Relaxed structures: Os(0001) on Al2O3(100) (β-gallia structure)

The metal film is strained to fit the substrate, and the learned potential PET-MAD placed it. DFT then relaxed the substrate's upper half and the film's two nearest planes, with the rest of the film rigid.

The substrate's slab alone (40 Al and 60 O atoms), relaxed in r2SCAN+rVV10:
100
Lattice="0 5.6114 0 -14.5241 0 0 0 0 29.5812" pbc="T T F"
O -11.619 0.238 5.529
O -8.714 0.238 5.529
O -5.81 0.238 5.529
O -2.905 0.238 5.529
O 0 0.238 5.529
O -11.619 2.686 5.5
O -8.714 2.686 5.5
O -5.81 2.686 5.5
O -2.905 2.686 5.5
O 0 2.686 5.5
Al -13.072 1.467 5.748
Al -10.167 1.467 5.748
Al -7.262 1.467 5.748
Al -4.357 1.467 5.748
Al -1.452 1.467 5.748
Al -11.62 4.261 6.349
Al -8.715 4.261 6.349
Al -5.81 4.261 6.349
Al -2.905 4.261 6.349
Al 0 4.261 6.349
O -13.072 4.24 7.364
O -10.167 4.24 7.364
O -7.262 4.24 7.364
O -4.357 4.24 7.364
O -1.453 4.24 7.364
O -13.072 1.496 7.562
O -10.167 1.496 7.562
O -7.262 1.496 7.562
O -4.357 1.496 7.562
O -1.453 1.496 7.562
Al -11.62 1.459 8.522
Al -8.715 1.459 8.522
Al -5.81 1.459 8.522
Al -2.905 1.459 8.522
Al 0 1.459 8.522
Al -13.072 4.338 9.262
Al -10.167 4.338 9.262
Al -7.262 4.338 9.262
Al -4.357 4.338 9.262
Al -1.452 4.338 9.262
O -11.619 5.516 9.298
O -8.714 5.516 9.298
O -5.81 5.516 9.298
O -2.905 5.516 9.298
O 0 5.516 9.298
O -11.619 2.982 9.437
O -8.714 2.982 9.437
O -5.81 2.982 9.437
O -2.905 2.982 9.437
O 0 2.982 9.437
O -13.072 4.164 11.191
O -10.167 4.164 11.191
O -7.262 4.164 11.191
O -4.357 4.164 11.191
O -1.453 4.164 11.191
O -13.072 1.654 11.305
O -10.167 1.654 11.305
O -7.263 1.654 11.305
O -4.358 1.654 11.305
O -1.453 1.654 11.305
Al -11.62 2.824 11.384
Al -8.715 2.824 11.384
Al -5.81 2.824 11.384
Al -2.905 2.824 11.384
Al -0.001 2.824 11.384
Al -13.071 0.095 12.082
Al -10.166 0.095 12.082
Al -7.262 0.095 12.082
Al -4.357 0.095 12.082
Al -1.452 0.095 12.082
O -11.619 0.058 13.048
O -8.714 0.058 13.048
O -5.809 0.058 13.048
O -2.904 0.058 13.048
O 0 0.058 13.048
O -11.62 2.916 13.268
O -8.715 2.916 13.268
O -5.81 2.916 13.268
O -2.905 2.916 13.268
O -0.001 2.916 13.268
Al -13.072 2.897 14.28
Al -10.167 2.897 14.28
Al -7.263 2.897 14.28
Al -4.358 2.897 14.28
Al -1.453 2.897 14.28
Al -11.619 0.082 14.865
Al -8.715 0.082 14.865
Al -5.81 0.082 14.865
Al -2.905 0.082 14.865
Al 0 0.082 14.865
O -13.072 1.308 15.093
O -10.167 1.308 15.093
O -7.262 1.308 15.093
O -4.357 1.308 15.093
O -1.453 1.308 15.093
O -13.072 4.475 15.118
O -10.167 4.475 15.118
O -7.262 4.475 15.118
O -4.357 4.475 15.118
O -1.453 4.475 15.118

The strained film alone (48 Os atoms), relaxed in r2SCAN+rVV10:
48
Lattice="0 5.6114 0 -14.5241 0 0 0 0 29.5812" pbc="T T F"
Os -12.453 0.354 17.57
Os -7.611 0.354 17.57
Os -2.77 0.354 17.57
Os -10.032 1.757 17.57
Os -5.191 1.757 17.57
Os -0.349 1.757 17.57
Os -12.453 3.16 17.57
Os -7.611 3.16 17.57
Os -2.77 3.16 17.57
Os -10.032 4.563 17.57
Os -5.191 4.563 17.57
Os -0.349 4.563 17.57
Os -14.066 0.354 19.616
Os -9.224 0.354 19.616
Os -4.383 0.354 19.616
Os -11.645 1.757 19.616
Os -6.804 1.757 19.616
Os -1.962 1.757 19.616
Os -14.066 3.16 19.616
Os -9.224 3.16 19.616
Os -4.383 3.16 19.616
Os -11.645 4.563 19.616
Os -6.804 4.563 19.616
Os -1.962 4.563 19.616
Os -12.45 0.355 21.728
Os -7.609 0.355 21.728
Os -2.767 0.355 21.728
Os -10.029 1.758 21.728
Os -5.188 1.758 21.728
Os -0.347 1.758 21.728
Os -12.45 3.161 21.728
Os -7.609 3.161 21.728
Os -2.767 3.161 21.728
Os -10.029 4.564 21.728
Os -5.188 4.564 21.728
Os -0.347 4.564 21.728
Os -14.064 0.355 23.884
Os -9.222 0.355 23.884
Os -4.381 0.355 23.884
Os -11.643 1.758 23.884
Os -6.802 1.758 23.884
Os -1.96 1.758 23.884
Os -14.064 3.161 23.884
Os -9.222 3.161 23.884
Os -4.381 3.161 23.884
Os -11.643 4.564 23.884
Os -6.802 4.564 23.884
Os -1.96 4.564 23.884
